Relaxed surfaces of Tc3N (P-6m2)

Miller indices refer to the conventional cell with roughly a = 2.8 Å, c = 7.1 Å. A slab's termination, or an adsorbate's site, needn't be the most stable one. Unless it was free, the lattice is the bulk crystal's, which may come from another functional.

A (0001) slab (2 N and 6 Tc atoms), relaxed in r2SCAN with the first 3 atoms held:
8
Lattice="2.7973 0 0 -1.3986 2.4225 0 0 0 27.1242" pbc="T T F"
Tc 0 1.615 12.871
N 1.399 0.807 14.253
Tc 0 1.615 15.636
N 1.399 0.807 7.463
Tc 0 1.615 8.512
Tc 1.399 0.807 10.761
Tc 1.399 0.807 17.811
Tc 0 1.615 19.836
